Relaxed point defects in MoO4Cu2 (C2/c)

Each is one defect in a periodic cell, named by the atoms that it adds and removes. Nearby atoms may have rearranged, and its site needn't be the most stable one. Unless it was free, the lattice is the bulk crystal's, which may come from another functional.

O in place of one Cu atom (Cu23Mo12O49, charge -1), loosely relaxed in r2SCAN+rVV10:
84
Lattice="1.8041 0 -9.6518 6.0907 8.7258 -0.523 6.0907 -8.7258 -0.523" pbc="T T T"
O 8.829 -3.496 -9.66
O 8.857 2.397 -9.707
O 8.989 -6.577 -9.38
O 9.036 -0.754 -9.369
O 8.824 5.219 -9.446
Cu 10.597 -3.632 -9.215
Cu 10.832 -0.652 -9.212
O 2.77 -0.554 -9.168
Cu 10.624 2.265 -9.249
Mo 7.655 -7.65 -8.958
Mo 7.69 -1.82 -8.969
Mo 7.725 4.036 -8.991
O 12.615 -0.588 -8.779
Cu 4.556 -0.656 -8.721
Cu 4.696 2.212 -8.715
O 6.323 -6.575 -8.552
O 6.36 -0.765 -8.531
O 6.281 4.973 -8.538
O 5.083 -3.353 -8.402
O 6.463 2.235 -8.262
O 6.523 -3.477 -8.225
O 8.424 -2.377 -7.257
O 8.423 3.483 -7.307
O 8.569 -5.09 -6.965
O 8.553 0.757 -6.974
Cu 10.202 3.556 -6.863
O 8.633 6.616 -6.918
Cu 4.276 -2.508 -6.833
Cu 10.213 -2.278 -6.839
Cu 10.346 0.662 -6.814
O 2.319 0.583 -6.728
Mo 7.177 1.796 -6.595
Mo 7.278 -4.001 -6.454
Mo 7.268 7.643 -6.536
O 12.121 0.575 -6.366
Cu 4.096 0.658 -6.284
Cu 4.273 3.54 -6.323
O 5.904 -5.048 -6.14
O 5.894 0.696 -6.1
O 5.92 6.57 -6.145
O 6.046 3.456 -5.884
O 6.029 -2.371 -5.844
O 7.936 2.334 -4.88
O 7.966 -3.533 -4.771
O 8.08 -0.804 -4.556
O 8.101 5.071 -4.612
O 8.084 -6.574 -4.548
Cu 9.744 -3.58 -4.351
Cu 9.873 -0.661 -4.388
Cu 9.709 2.263 -4.442
O 1.848 -0.562 -4.296
Mo 6.693 -1.832 -4.173
Mo 6.797 3.974 -4.178
Mo 6.743 -7.644 -4.14
Cu 3.797 -3.57 -3.887
O 11.653 -0.56 -3.949
Cu 3.791 2.245 -3.889
Cu 3.611 -0.63 -3.816
O 5.446 5.032 -3.766
O 5.411 -6.563 -3.739
O 5.404 -0.733 -3.71
O 5.57 2.318 -3.457
O 5.567 -3.469 -3.439
O 7.499 3.491 -2.481
O 7.459 -2.327 -2.434
O 7.64 6.584 -2.161
O 7.641 -5.056 -2.135
O 7.631 0.802 -2.118
Cu 9.281 3.523 -2.07
Cu 9.242 -2.229 -2.002
Cu 9.425 0.675 -1.969
O 1.378 0.587 -1.908
Mo 6.319 -3.966 -1.728
Mo 6.26 1.852 -1.741
Mo 6.314 7.649 -1.722
O 11.204 0.58 -1.53
Cu 3.347 3.567 -1.467
Cu 3.34 -2.252 -1.426
Cu 3.157 0.639 -1.441
O 4.969 -5.03 -1.344
O 4.96 0.747 -1.299
O 4.949 6.602 -1.332
O 5.127 3.469 -1.054
O 5.126 -2.322 -0.991

O in place of one Cu atom (Cu23Mo12O49, charge -3), loosely relaxed in r2SCAN+rVV10:
84
Lattice="1.8041 0 -9.6518 6.0907 8.7258 -0.523 6.0907 -8.7258 -0.523" pbc="T T T"
O 8.913 -3.53 -9.683
O 8.788 2.259 -9.692
O 8.813 5.017 -9.695
O 8.922 -6.537 -9.363
O 9.081 -0.861 -9.384
Cu 10.656 -3.61 -9.22
Cu 10.869 -0.775 -9.235
O 2.8 -0.452 -9.25
Cu 10.55 2.122 -9.217
Mo 7.617 -7.659 -8.988
Mo 7.71 3.967 -9.016
Mo 7.651 -1.821 -8.902
O 12.654 -0.643 -8.824
Cu 4.658 -0.465 -8.721
Cu 4.643 2.191 -8.699
O 4.702 -2.381 -8.608
O 6.342 5.004 -8.559
O 6.254 -6.637 -8.53
O 6.542 -0.539 -8.475
O 6.785 -3.572 -8.225
O 6.418 2.27 -8.225
O 8.443 3.489 -7.323
O 8.48 -2.289 -7.182
O 8.564 0.794 -6.966
O 8.608 -5.133 -6.883
Cu 10.354 0.65 -6.854
Cu 10.212 3.571 -6.865
O 8.623 6.518 -6.874
Cu 4.319 -2.422 -6.787
Cu 10.245 -2.206 -6.795
O 2.333 0.544 -6.769
Mo 7.25 -4.021 -6.563
Mo 7.18 1.815 -6.583
Mo 7.308 7.623 -6.554
O 12.13 0.581 -6.415
Cu 4.104 0.651 -6.31
Cu 4.3 3.539 -6.269
O 5.906 -5.101 -6.11
O 5.897 0.723 -6.068
O 5.95 6.567 -6.142
O 6.079 3.483 -5.867
O 6.03 -2.399 -5.843
O 7.937 2.339 -4.859
O 7.976 -3.493 -4.81
O 8.075 -6.586 -4.55
O 8.085 -0.773 -4.56
O 8.117 5.058 -4.559
Cu 9.746 -3.565 -4.401
Cu 9.88 -0.65 -4.398
Cu 9.7 2.274 -4.397
O 1.877 -0.545 -4.33
Mo 6.702 -7.635 -4.185
Mo 6.747 -1.873 -4.18
Mo 6.807 3.966 -4.139
O 11.67 -0.547 -4.013
Cu 3.821 -3.608 -3.893
Cu 3.648 -0.577 -3.914
Cu 3.781 2.244 -3.894
O 5.419 -0.784 -3.752
O 5.401 -6.54 -3.73
O 5.444 5.015 -3.741
O 5.565 2.295 -3.47
O 5.571 -3.468 -3.406
O 7.478 -2.336 -2.429
O 7.48 3.445 -2.442
O 7.647 6.595 -2.215
O 7.598 -5.072 -2.147
O 7.603 0.749 -2.148
Cu 9.268 -2.229 -2.023
O 1.361 0.608 -1.953
Cu 9.396 0.663 -2.001
Cu 9.261 3.526 -2.023
Mo 6.219 1.777 -1.753
Mo 6.351 7.673 -1.75
Mo 6.307 -3.955 -1.684
O 11.164 0.622 -1.561
Cu 3.291 3.49 -1.464
O 4.932 0.643 -1.363
Cu 3.122 0.654 -1.446
O 4.951 -5.028 -1.293
O 4.971 6.628 -1.348
O 5.061 3.355 -1.053
O 5.109 -2.354 -0.906
Cu 3.164 -2.516 -0.841

O in place of one Cu atom (Cu23Mo12O49, charge -2, atomic moments summing to 1 μB), loosely relaxed in r2SCAN+rVV10:
84
Lattice="1.8041 0 -9.6518 6.0907 8.7258 -0.523 6.0907 -8.7258 -0.523" pbc="T T T"
O 8.912 -3.517 -9.681
O 8.79 2.242 -9.693
O 8.873 4.978 -9.627
O 8.938 -6.535 -9.353
O 9.089 -0.845 -9.383
O 2.797 -0.435 -9.251
Cu 10.663 -3.597 -9.231
Cu 10.877 -0.758 -9.234
Cu 10.551 2.122 -9.215
Mo 7.613 -7.647 -8.991
Mo 7.709 3.949 -9.01
Mo 7.692 -1.839 -8.91
O 12.66 -0.63 -8.819
Cu 4.664 -0.44 -8.725
Cu 4.651 2.23 -8.687
O 4.573 -2.326 -8.623
O 6.349 5.001 -8.569
O 6.256 -6.62 -8.53
O 6.511 -0.604 -8.492
O 6.738 -3.539 -8.227
O 6.422 2.251 -8.232
O 8.424 3.46 -7.309
O 8.489 -2.299 -7.196
O 8.55 0.769 -6.959
O 8.589 -5.111 -6.901
O 8.627 6.51 -6.887
Cu 4.354 -2.408 -6.775
Cu 10.255 -2.214 -6.798
O 2.327 0.548 -6.769
Cu 10.341 0.642 -6.833
Cu 10.191 3.55 -6.836
Mo 7.231 -4.017 -6.566
Mo 7.178 1.802 -6.571
Mo 7.32 7.618 -6.559
O 12.122 0.576 -6.409
Cu 4.085 0.678 -6.288
Cu 4.284 3.549 -6.267
O 5.886 -5.088 -6.117
O 5.881 0.717 -6.081
O 5.958 6.572 -6.148
O 6.064 3.475 -5.865
O 6.038 -2.384 -5.847
O 7.93 2.327 -4.859
O 7.964 -3.492 -4.82
O 8.071 -6.584 -4.559
O 8.093 -0.772 -4.557
O 8.113 5.047 -4.558
Cu 9.738 -3.567 -4.404
Cu 9.888 -0.657 -4.396
Cu 9.697 2.261 -4.404
O 1.878 -0.55 -4.335
Mo 6.701 -7.634 -4.188
Mo 6.758 -1.866 -4.171
Mo 6.793 3.965 -4.143
O 11.677 -0.552 -4.001
Cu 3.817 -3.608 -3.885
Cu 3.65 -0.576 -3.919
Cu 3.777 2.244 -3.891
O 5.422 -0.785 -3.758
O 5.399 -6.544 -3.732
O 5.437 5.019 -3.741
O 5.561 2.296 -3.465
O 5.572 -3.469 -3.407
O 7.485 -2.337 -2.432
O 7.478 3.438 -2.446
O 7.609 0.738 -2.158
O 7.649 6.578 -2.193
O 7.611 -5.063 -2.14
Cu 9.275 -2.224 -2.011
O 1.372 0.605 -1.957
Cu 9.402 0.656 -2.001
Cu 9.264 3.5 -2.045
Mo 6.236 1.772 -1.758
Mo 6.362 7.672 -1.751
Mo 6.305 -3.962 -1.694
O 11.169 0.627 -1.559
Cu 3.137 0.68 -1.489
Cu 3.309 3.516 -1.469
O 4.937 0.655 -1.358
O 4.951 -5.035 -1.301
O 4.982 6.636 -1.337
O 5.078 3.37 -1.048
O 5.121 -2.358 -0.915
Cu 3.196 -2.535 -0.838

O in place of one Mo atom (Cu24Mo11O49, charge -2), loosely relaxed in r2SCAN+rVV10:
84
Lattice="1.8041 0 -9.6518 6.0907 8.7258 -0.523 6.0907 -8.7258 -0.523" pbc="T T T"
O 8.868 -3.426 -9.684
O 9 2.277 -9.712
Cu 10.904 2.141 -9.452
O 8.719 -6.289 -9.374
O 8.985 -0.714 -9.419
O 9.002 4.982 -9.399
Cu 10.781 -0.575 -9.319
Cu 10.639 -3.559 -9.208
O 2.852 -0.688 -9.127
O 7.671 -7.087 -8.965
Mo 7.672 -1.794 -8.967
Mo 7.671 3.93 -8.969
O 12.491 -0.688 -8.812
Cu 4.703 -3.559 -8.728
O 6.623 -6.292 -8.558
Cu 4.561 -0.577 -8.616
O 6.356 -0.716 -8.515
Cu 4.435 2.142 -8.484
O 6.34 4.982 -8.539
O 6.473 -3.427 -8.251
O 6.34 2.277 -8.226
O 8.438 -2.314 -7.282
O 8.387 3.399 -7.291
O 8.534 0.741 -6.976
O 8.549 6.503 -7.043
O 8.557 -5.012 -6.91
Cu 10.234 -2.198 -6.827
Cu 10.341 0.646 -6.822
Cu 10.16 3.497 -6.813
Mo 7.271 7.733 -6.749
Mo 7.203 -3.955 -6.557
Mo 7.175 1.787 -6.569
O 2.347 0.506 -6.534
O 12.119 0.615 -6.419
Cu 4.241 -2.262 -6.289
Cu 4.254 3.573 -6.268
O 5.862 -5.025 -6.165
Cu 4.066 0.63 -6.187
O 5.866 0.715 -6.086
O 5.926 6.652 -6.106
O 6.028 -2.314 -5.846
O 6.032 3.449 -5.847
O 7.936 2.303 -4.869
O 7.941 -3.457 -4.848
O 8.113 5.007 -4.564
O 8.114 -6.633 -4.501
O 8.141 -0.779 -4.547
Cu 9.724 2.188 -4.473
Cu 9.726 -3.56 -4.409
Cu 9.961 -0.701 -4.394
O 1.803 -0.627 -4.29
Mo 6.766 -7.754 -4.143
Mo 6.77 -1.814 -4.141
Mo 6.769 3.961 -4.143
O 11.738 -0.629 -4.002
Cu 3.81 -3.558 -3.876
Cu 3.581 -0.691 -3.909
O 5.421 -6.632 -3.783
Cu 3.81 2.19 -3.811
O 5.399 -0.776 -3.741
O 5.424 5.007 -3.726
O 5.595 -3.456 -3.434
O 5.598 2.303 -3.417
O 7.509 -2.312 -2.438
O 7.505 3.449 -2.441
O 7.668 0.715 -2.201
O 7.613 6.653 -2.181
O 7.674 -5.023 -2.117
Cu 9.468 0.63 -2.1
Cu 9.297 -2.263 -1.997
Cu 9.282 3.573 -2.018
O 1.417 0.615 -1.87
O 11.188 0.498 -1.755
Mo 6.331 -3.954 -1.726
Mo 6.359 1.787 -1.717
Cu 3.304 -2.197 -1.459
Cu 3.194 0.646 -1.463
Cu 3.375 3.498 -1.471
Mo 6.265 7.735 -1.538
O 4.979 -5.011 -1.371
O 5.001 0.741 -1.307
O 4.99 6.499 -1.246
O 5.1 -2.313 -1.002
O 5.149 3.4 -0.995

O in place of one Mo atom (Cu24Mo11O49, charge -4), loosely relaxed in r2SCAN+rVV10:
84
Lattice="1.8041 0 -9.6518 6.0907 8.7258 -0.523 6.0907 -8.7258 -0.523" pbc="T T T"
O 8.868 -3.392 -9.699
O 8.986 2.296 -9.706
O 8.736 -6.143 -9.518
O 8.982 -0.699 -9.418
Cu 10.916 2.28 -9.41
O 9.002 4.99 -9.418
Cu 10.777 -0.552 -9.309
Cu 10.622 -3.611 -9.169
O 2.858 -0.715 -9.132
O 7.673 -6.95 -8.959
Mo 7.67 -1.789 -8.969
Mo 7.671 3.943 -8.969
Cu 4.718 -3.615 -8.771
O 12.481 -0.719 -8.803
Cu 4.564 -0.551 -8.628
O 6.358 -0.699 -8.519
Cu 4.427 2.283 -8.53
O 6.337 4.988 -8.522
O 6.605 -6.139 -8.417
O 6.473 -3.394 -8.241
O 6.355 2.294 -8.233
O 8.448 -2.305 -7.286
O 8.403 3.411 -7.29
O 8.529 6.408 -7.059
O 8.555 0.754 -6.992
O 8.566 -5.006 -6.877
Cu 10.25 -2.198 -6.826
Cu 10.358 0.624 -6.831
Cu 10.176 3.533 -6.822
Mo 7.308 7.708 -6.76
Mo 7.195 -3.969 -6.567
Mo 7.197 1.808 -6.581
O 2.403 0.369 -6.519
O 12.131 0.569 -6.424
Cu 4.225 -2.316 -6.276
Cu 4.264 3.555 -6.288
Cu 4.109 0.666 -6.237
O 5.86 -4.997 -6.07
O 5.9 0.724 -6.099
O 5.942 6.609 -6.103
O 6.024 -2.295 -5.85
O 6.047 3.448 -5.848
O 7.935 -3.439 -4.859
O 7.947 2.307 -4.868
O 8.131 -0.759 -4.555
O 8.12 5.001 -4.552
O 8.114 -6.699 -4.505
Cu 9.731 2.176 -4.454
Cu 9.72 -3.522 -4.408
Cu 9.95 -0.732 -4.403
O 1.799 -0.695 -4.268
Mo 6.768 -7.84 -4.143
Mo 6.767 -1.806 -4.145
Mo 6.767 3.965 -4.143
O 11.735 -0.691 -4.015
Cu 3.815 -3.522 -3.876
Cu 3.584 -0.734 -3.881
O 5.424 -6.697 -3.784
Cu 3.807 2.176 -3.832
O 5.403 -0.759 -3.734
O 5.415 5 -3.733
O 5.6 -3.439 -3.429
O 5.591 2.306 -3.419
O 7.511 -2.293 -2.439
O 7.491 3.448 -2.44
O 7.678 -4.996 -2.214
O 7.64 0.724 -2.187
O 7.593 6.613 -2.178
Cu 9.309 -2.307 -2.011
Cu 9.43 0.671 -2.046
Cu 9.274 3.556 -1.999
O 1.408 0.571 -1.862
O 11.137 0.38 -1.763
Mo 6.342 -3.966 -1.721
Mo 6.343 1.808 -1.706
Cu 3.284 -2.195 -1.458
Cu 3.182 0.626 -1.455
Cu 3.362 3.531 -1.465
Mo 6.227 7.715 -1.525
O 4.972 -5.003 -1.408
O 4.985 0.755 -1.294
O 5.004 6.418 -1.225
O 5.087 -2.304 -1.001
O 5.135 3.412 -0.997

O in place of one Mo atom (Cu24Mo11O49, charge -6), loosely relaxed in r2SCAN+rVV10:
84
Lattice="1.8041 0 -9.6518 6.0907 8.7258 -0.523 6.0907 -8.7258 -0.523" pbc="T T T"
O 9.776 -5.835 -9.898
O 8.817 -3.37 -9.827
O 8.9 2.266 -9.66
O 8.984 -0.706 -9.464
O 8.934 4.961 -9.367
Cu 10.778 -0.482 -9.308
Cu 10.721 2.261 -9.219
Cu 10.49 -4.147 -9.129
Mo 7.661 -1.804 -9.053
O 2.832 -0.762 -9.093
Mo 7.61 3.88 -8.906
O 7.395 -6.711 -8.765
Cu 4.658 -3.626 -8.784
O 12.486 -0.708 -8.811
Cu 4.55 -0.645 -8.607
O 6.356 -0.729 -8.52
Cu 4.861 1.894 -8.53
O 6.239 4.869 -8.435
O 6.339 -6.048 -8.285
O 6.44 -3.399 -8.305
O 6.673 2.151 -8.159
O 8.46 -2.362 -7.386
O 8.421 3.428 -7.176
Cu 10.486 0.803 -7.019
O 8.505 6.394 -7.04
O 8.533 -5.052 -6.918
Cu 10.245 -2.259 -6.903
O 8.68 0.697 -6.848
Mo 7.296 7.72 -6.764
Cu 10.187 3.564 -6.738
Mo 7.185 -3.96 -6.625
O 2.461 0.335 -6.516
O 12.207 0.602 -6.432
Mo 7.354 1.783 -6.425
Cu 4.211 -2.293 -6.327
Cu 4.182 0.676 -6.285
Cu 4.24 3.416 -6.273
O 5.978 0.725 -6.05
O 5.918 6.633 -6.094
O 5.858 -4.916 -5.969
O 6.014 -2.228 -5.945
O 6.03 3.42 -5.774
O 7.929 -3.377 -4.938
O 7.999 2.348 -4.72
O 8.109 -0.701 -4.584
O 8.124 -6.721 -4.502
Cu 9.699 -3.441 -4.484
O 8.054 5.038 -4.529
Cu 9.916 -0.717 -4.355
O 1.785 -0.72 -4.255
Cu 9.777 2.256 -4.314
Mo 6.719 -1.744 -4.234
Mo 6.774 -7.854 -4.132
Mo 6.719 3.993 -4.082
O 11.698 -0.664 -3.996
Cu 3.746 -3.452 -3.923
Cu 3.564 -0.687 -3.871
O 5.46 -6.682 -3.767
O 5.383 -0.671 -3.789
Cu 3.797 2.189 -3.801
O 5.369 5.039 -3.686
O 5.531 -3.335 -3.531
O 5.565 2.335 -3.384
O 7.618 -4.843 -2.533
O 7.458 -2.203 -2.518
O 7.452 3.518 -2.367
O 7.662 0.808 -2.167
O 7.514 6.597 -2.166
Cu 9.244 -2.207 -2.082
Cu 9.453 0.753 -2.008
Cu 9.26 3.582 -1.891
Mo 6.321 -3.91 -1.841
O 1.401 0.544 -1.85
O 11.172 0.463 -1.72
Mo 6.303 1.828 -1.677
O 4.989 -5.008 -1.481
Cu 3.208 -2.196 -1.463
Mo 6.19 7.737 -1.482
Cu 3.177 0.581 -1.421
O 4.995 0.69 -1.303
Cu 3.147 3.229 -1.239
O 4.915 6.482 -1.19
O 5.011 -2.256 -1.062
O 5.042 3.363 -0.926

O in place of one Mo atom (Cu24Mo11O49, charge -8), loosely relaxed in r2SCAN+rVV10:
84
Lattice="1.8041 0 -9.6518 6.0907 8.7258 -0.523 6.0907 -8.7258 -0.523" pbc="T T T"
O 9.059 -3.49 -9.567
O 9.213 2.187 -9.579
O 8.99 -0.791 -9.515
O 9.082 4.892 -9.527
O 8.887 -6.21 -9.432
Cu 10.781 -0.561 -9.338
Cu 11.089 2.135 -9.349
Cu 10.809 -3.795 -9.185
Mo 7.707 -1.957 -9.152
Mo 7.801 3.723 -9.153
O 2.858 -0.748 -9.142
O 7.814 -7.066 -8.964
Cu 4.776 -3.644 -8.792
O 12.492 -0.74 -8.8
Cu 4.619 -0.728 -8.744
Cu 4.584 2.172 -8.583
O 6.385 -0.854 -8.473
O 6.493 4.821 -8.488
O 6.76 -6.273 -8.379
O 6.551 -3.513 -8.303
O 6.499 2.17 -8.302
O 8.414 -2.351 -7.234
O 8.436 3.353 -7.247
O 8.6 0.648 -6.959
O 8.512 6.373 -7.038
Cu 10.399 0.573 -6.858
O 8.604 -5.047 -6.796
Cu 10.209 -2.228 -6.815
Cu 10.201 3.562 -6.836
Mo 7.297 7.677 -6.746
Mo 7.295 -3.908 -6.554
Mo 7.314 1.806 -6.586
O 2.443 0.299 -6.473
O 12.165 0.602 -6.437
Cu 4.306 3.482 -6.393
Cu 4.218 -2.346 -6.319
Cu 4.153 0.678 -6.284
O 5.88 -4.917 -6.14
O 5.931 0.792 -6.137
O 5.904 6.632 -6.087
O 6.003 -2.256 -5.885
O 6.075 3.453 -5.898
O 7.904 -3.434 -4.793
O 7.968 2.268 -4.835
O 8.133 -6.716 -4.492
O 8.074 -0.797 -4.536
O 8.097 4.923 -4.538
Cu 9.877 -0.689 -4.378
Cu 9.743 2.226 -4.397
Cu 9.677 -3.49 -4.315
O 1.749 -0.711 -4.238
Mo 6.684 3.916 -4.152
Mo 6.756 -7.815 -4.135
Mo 6.653 -1.798 -4.144
O 11.661 -0.612 -4.02
Cu 3.783 -3.556 -3.872
Cu 3.531 -0.68 -3.864
O 5.443 -6.634 -3.793
O 5.343 -0.664 -3.778
Cu 3.82 2.196 -3.801
O 5.385 5.045 -3.778
O 5.557 -3.378 -3.479
O 5.606 2.341 -3.465
O 7.388 -2.159 -2.385
O 7.44 3.543 -2.401
O 7.42 6.623 -2.269
O 7.538 -4.822 -2.242
O 7.587 0.874 -2.236
Cu 9.191 -2.245 -1.97
Cu 9.354 0.764 -1.999
Cu 9.232 3.595 -1.976
O 1.383 0.59 -1.851
O 11.086 0.438 -1.78
Cu 3.116 -2.083 -1.56
Mo 6.226 -3.734 -1.548
Mo 6.296 1.982 -1.529
Cu 3.213 3.777 -1.483
Mo 6.163 7.756 -1.506
Cu 3.16 0.659 -1.377
O 4.917 -4.891 -1.259
O 4.959 0.864 -1.183
O 4.894 6.51 -1.21
O 4.889 -2.178 -1.145
O 4.983 3.553 -1.145

O in place of one Mo atom (Cu24Mo11O49, charge -1, atomic moments summing to 1 μB), loosely relaxed in r2SCAN+rVV10:
84
Lattice="1.8041 0 -9.6518 6.0907 8.7258 -0.523 6.0907 -8.7258 -0.523" pbc="T T T"
O 8.87 -3.423 -9.683
O 9.001 2.28 -9.711
O 8.72 -6.259 -9.359
O 8.99 -0.712 -9.414
Cu 10.891 2.162 -9.426
O 8.999 4.991 -9.399
Cu 10.784 -0.569 -9.307
Cu 10.642 -3.56 -9.222
O 2.838 -0.682 -9.131
O 7.672 -7.053 -8.969
Mo 7.671 -1.788 -8.968
Mo 7.671 3.931 -8.969
O 12.503 -0.683 -8.807
Cu 4.698 -3.558 -8.715
O 6.622 -6.26 -8.579
Cu 4.556 -0.572 -8.628
O 6.35 -0.714 -8.522
Cu 4.451 2.163 -8.512
O 6.341 4.989 -8.54
O 6.47 -3.424 -8.253
O 6.34 2.279 -8.228
O 8.419 -2.311 -7.278
O 8.384 3.397 -7.292
O 8.529 0.736 -6.976
O 8.533 6.506 -7.035
O 8.554 -5.009 -6.904
Cu 10.202 -2.221 -6.814
Cu 10.334 0.647 -6.823
Cu 10.158 3.502 -6.819
Mo 7.224 7.683 -6.728
Mo 7.195 -3.955 -6.559
Mo 7.168 1.781 -6.573
O 2.339 0.507 -6.484
O 12.108 0.588 -6.398
Cu 4.232 -2.271 -6.29
Cu 4.25 3.578 -6.256
O 5.859 -5.031 -6.161
Cu 4.053 0.612 -6.17
O 5.858 0.709 -6.092
O 5.896 6.618 -6.093
O 6.02 -2.317 -5.842
O 6.027 3.442 -5.845
O 7.938 -3.451 -4.85
O 7.935 2.3 -4.875
O 8.115 5.002 -4.564
O 8.115 -6.623 -4.51
O 8.14 -0.771 -4.534
Cu 9.723 2.198 -4.481
Cu 9.72 -3.573 -4.403
O 1.811 -0.626 -4.305
Cu 9.953 -0.646 -4.328
Mo 6.768 -7.722 -4.143
Mo 6.769 -1.815 -4.142
Mo 6.768 3.954 -4.144
Cu 3.585 -0.646 -3.955
O 11.728 -0.628 -3.984
Cu 3.816 -3.572 -3.882
O 5.421 -6.623 -3.775
O 5.397 -0.771 -3.75
Cu 3.813 2.201 -3.804
O 5.422 5.003 -3.726
O 5.598 -3.451 -3.433
O 5.6 2.3 -3.412
O 7.516 -2.316 -2.441
O 7.509 3.443 -2.443
O 7.679 0.71 -2.194
O 7.642 6.62 -2.194
O 7.677 -5.029 -2.122
Cu 9.484 0.61 -2.115
Cu 9.304 -2.272 -1.996
Cu 9.286 3.578 -2.033
O 1.428 0.589 -1.889
O 11.197 0.502 -1.801
Mo 6.34 -3.955 -1.725
Mo 6.367 1.782 -1.714
Mo 6.312 7.684 -1.558
Cu 3.336 -2.218 -1.473
Cu 3.201 0.647 -1.461
Cu 3.38 3.504 -1.467
O 4.981 -5.01 -1.38
O 5.007 0.737 -1.308
O 5.004 6.503 -1.254
O 5.118 -2.312 -1.006
O 5.154 3.398 -0.995

O in place of one Mo atom (Cu24Mo11O49, charge -3, atomic moments summing to 0.9 μB), loosely relaxed in r2SCAN+rVV10:
84
Lattice="1.8041 0 -9.6518 6.0907 8.7258 -0.523 6.0907 -8.7258 -0.523" pbc="T T T"
O 8.869 -3.408 -9.691
O 8.982 2.276 -9.708
O 8.736 -6.186 -9.359
O 8.982 -0.705 -9.422
Cu 10.881 2.169 -9.429
O 9.003 4.975 -9.41
Cu 10.778 -0.565 -9.314
Cu 10.635 -3.555 -9.188
O 2.857 -0.7 -9.126
O 7.67 -6.991 -8.968
Mo 7.671 -1.789 -8.969
Mo 7.671 3.929 -8.969
Cu 4.706 -3.554 -8.752
O 12.485 -0.702 -8.811
O 6.604 -6.185 -8.581
Cu 4.564 -0.566 -8.622
O 6.36 -0.705 -8.515
Cu 4.458 2.17 -8.508
O 6.338 4.975 -8.53
O 6.471 -3.409 -8.246
O 6.358 2.276 -8.229
O 8.446 -2.307 -7.284
O 8.398 3.402 -7.292
O 8.541 6.442 -7.051
O 8.549 0.744 -6.978
O 8.561 -5.006 -6.894
Cu 10.247 -2.187 -6.824
Cu 10.354 0.628 -6.825
Cu 10.172 3.526 -6.818
Mo 7.301 7.724 -6.761
Mo 7.207 -3.947 -6.557
Mo 7.193 1.794 -6.569
O 2.378 0.424 -6.53
O 12.131 0.598 -6.427
Cu 4.233 -2.283 -6.282
Cu 4.258 3.567 -6.266
Cu 4.093 0.642 -6.194
O 5.871 -5.013 -6.145
O 5.888 0.719 -6.086
O 5.935 6.634 -6.104
O 6.027 -2.302 -5.847
O 6.04 3.448 -5.848
O 7.944 2.306 -4.866
O 7.939 -3.449 -4.847
O 8.135 -0.766 -4.555
O 8.115 5.003 -4.561
O 8.114 -6.668 -4.498
Cu 9.731 2.188 -4.466
Cu 9.724 -3.542 -4.401
Cu 9.955 -0.731 -4.411
O 1.799 -0.664 -4.276
Mo 6.768 -7.807 -4.143
Mo 6.768 -1.804 -4.143
Mo 6.768 3.962 -4.143
O 11.737 -0.662 -4.008
Cu 3.812 -3.538 -3.884
Cu 3.581 -0.731 -3.873
O 5.423 -6.668 -3.787
Cu 3.805 2.188 -3.819
O 5.402 -0.766 -3.732
O 5.421 5.002 -3.726
O 5.597 -3.448 -3.438
O 5.592 2.305 -3.42
O 7.509 -2.302 -2.44
O 7.497 3.448 -2.439
O 7.649 0.719 -2.199
O 7.602 6.634 -2.18
O 7.666 -5.013 -2.14
Cu 9.444 0.643 -2.092
Cu 9.304 -2.281 -2.007
Cu 9.278 3.567 -2.022
O 1.407 0.598 -1.859
O 11.16 0.426 -1.755
Mo 6.33 -3.946 -1.729
Mo 6.344 1.794 -1.718
Cu 3.289 -2.186 -1.461
Cu 3.184 0.629 -1.46
Cu 3.365 3.524 -1.468
Mo 6.236 7.726 -1.524
O 4.974 -5.004 -1.392
O 4.989 0.743 -1.306
O 4.996 6.444 -1.235
O 5.091 -2.307 -1.002
O 5.139 3.401 -0.995
